Relaxed structures: Im-3m Nb(110) on Fm-3m Na2O(110)

8 cells of Nb(110) on 3 of Na2O(110), with [001] along [1-1-2]; the film is strained by +1.5% and +1.5% in the plane and −2.3% along its normal. The learned potential PET-MAD placed the film on the substrate, for up to three pairs of terminations. DFT then relaxed up to 6 Å on each side of the interface, with the rest of the substrate held and the rest of the film rigid, and the same atoms of each slab alone.

The interface (Na60Nb40O30), relaxed in r2SCAN+rVV10:
130
Lattice="3.8615 5.461 0 -7.723 5.461 0 0 0 43.2" pbc="T T F"
Na 0.003 1.464 7.061
Na -3.86 3.99 7.064
Na 0.002 3.99 7.064
Na -3.859 6.925 7.061
Na 0.003 6.925 7.061
Na -3.86 9.451 7.064
O -1.929 2.729 7.216
O -5.791 8.19 7.216
O -1.929 8.19 7.216
O 0 -0.001 8.952
Na -5.792 4.098 9.035
Na -1.931 4.098 9.035
Na 1.931 4.098 9.035
O -3.861 5.46 8.952
O 0 5.46 8.952
Na -5.791 6.821 9.037
Na -1.93 6.821 9.037
Na 1.932 6.821 9.037
Na 0 1.367 10.947
Na -3.862 4.093 10.947
Na 0 4.093 10.947
Na -3.861 6.829 10.947
Na 0 6.829 10.947
Na -3.862 9.554 10.947
O -1.929 2.73 10.964
O -5.791 8.191 10.964
O -1.929 8.191 10.964
O 0 0 12.866
Na -1.931 1.365 12.866
Na -5.792 4.096 12.866
Na -1.931 4.096 12.866
Na 1.931 4.096 12.866
O -3.861 5.461 12.866
O 0 5.461 12.866
Na -5.792 6.826 12.866
Na -1.931 6.826 12.866
Na 0 1.365 14.797
O -1.931 2.73 14.797
O 1.931 2.73 14.797
Na -3.861 4.096 14.797
Na 0 4.096 14.797
Na -3.861 6.826 14.797
Na 0 6.826 14.797
O -1.931 8.191 14.797
Na -3.861 9.557 14.797
O 0 0 16.728
Na -1.931 1.365 16.728
Na -5.792 4.096 16.728
Na -1.931 4.096 16.728
Na 1.931 4.096 16.728
O -3.861 5.461 16.728
O 0 5.461 16.728
Na -5.792 6.826 16.728
Na -1.931 6.826 16.728
Na 0 1.365 18.659
O -1.931 2.73 18.659
O 1.931 2.73 18.659
Na -3.861 4.096 18.659
Na 0 4.096 18.659
Na -3.861 6.826 18.659
Na 0 6.826 18.659
O -1.931 8.191 18.659
Na -3.861 9.557 18.659
Na -1.95 4.096 20.585
Na 1.946 4.103 20.581
O -7.712 5.461 20.626
O -3.873 5.455 20.624
O -0.006 5.451 20.587
Na -5.789 6.829 20.585
Na -1.948 6.814 20.589
Na 1.938 6.812 20.586
Na -1.935 9.553 20.578
Na -0.01 3.974 22.434
Na -3.882 4.092 22.521
Na -3.865 6.83 22.547
Na -0.009 6.872 22.451
O -5.766 8.191 22.512
Na -3.852 9.536 22.523
Na -0.002 1.345 22.552
O -1.963 2.7 22.555
O -1.937 8.194 22.552
Na -2.111 4.08 24.529
Na 2.063 4.088 24.539
Na -5.831 6.947 24.465
Na -1.926 9.535 24.468
Na -1.782 1.452 24.613
O -7.598 5.49 24.619
O -4.005 5.507 24.617
Na -2.025 6.911 24.576
O 0.197 6.532 26.03
Nb -4.158 5.535 26.648
Nb -7.376 5.502 26.661
Nb -3.374 2.757 27.197
Nb -1.31 5.613 27.237
Nb -0.403 2.815 27.296
Nb 1.555 5.463 27.324
Nb -5.248 8.197 27.323
Nb -2.439 8.314 27.394
Nb -1.36 1.421 29.447
Nb -5.249 4.174 29.393
Nb -2.377 4.167 29.431
Nb -6.219 6.864 29.384
Nb -3.338 6.857 29.448
Nb -4.272 9.603 29.446
Nb 0.538 4.126 29.482
Nb -0.43 6.912 29.475
Nb -3.322 2.78 31.716
Nb -0.426 2.78 31.716
Nb -7.184 5.511 31.716
Nb -4.288 5.511 31.716
Nb -1.392 5.511 31.716
Nb 1.505 5.511 31.716
Nb -5.253 8.241 31.716
Nb -2.357 8.241 31.716
Nb -1.393 1.413 34.02
Nb -5.255 4.144 34.02
Nb -2.359 4.144 34.02
Nb 0.537 4.144 34.02
Nb -6.22 6.874 34.02
Nb -3.324 6.874 34.02
Nb -0.428 6.874 34.02
Nb -4.29 9.605 34.02
Nb -3.325 2.776 36.2
Nb -0.429 2.776 36.2
Nb -7.186 5.506 36.2
Nb -4.29 5.506 36.2
Nb -1.394 5.506 36.2
Nb 1.502 5.506 36.2
Nb -5.256 8.237 36.2
Nb -2.36 8.237 36.2

The strained slab of Im-3m Nb(110) alone (Nb40), relaxed in r2SCAN+rVV10:
40
Lattice="3.8615 5.461 0 -7.723 5.461 0 0 0 22.4" pbc="T T F"
Nb -3.343 2.776 6.754
Nb -0.444 2.774 6.755
Nb -7.202 5.505 6.754
Nb -4.307 5.503 6.754
Nb -1.41 5.505 6.754
Nb 1.486 5.505 6.754
Nb -5.271 8.232 6.755
Nb -2.375 8.235 6.755
Nb -1.409 1.41 8.924
Nb -5.271 4.14 8.925
Nb -2.374 4.141 8.925
Nb 0.523 4.141 8.924
Nb -6.236 6.87 8.925
Nb -3.339 6.87 8.925
Nb -0.444 6.871 8.924
Nb -4.305 9.601 8.924
Nb -3.339 2.776 11.201
Nb -0.442 2.776 11.201
Nb -7.2 5.507 11.201
Nb -4.304 5.507 11.201
Nb -1.408 5.507 11.201
Nb 1.488 5.507 11.201
Nb -5.269 8.238 11.201
Nb -2.373 8.238 11.201
Nb -1.41 1.409 13.505
Nb -5.271 4.14 13.505
Nb -2.375 4.14 13.505
Nb 0.521 4.14 13.505
Nb -6.237 6.87 13.505
Nb -3.34 6.87 13.505
Nb -0.444 6.87 13.505
Nb -4.306 9.601 13.505
Nb -3.341 2.772 15.685
Nb -0.445 2.772 15.685
Nb -7.203 5.503 15.685
Nb -4.306 5.503 15.685
Nb -1.41 5.503 15.685
Nb 1.486 5.503 15.685
Nb -5.272 8.233 15.685
Nb -2.376 8.233 15.685
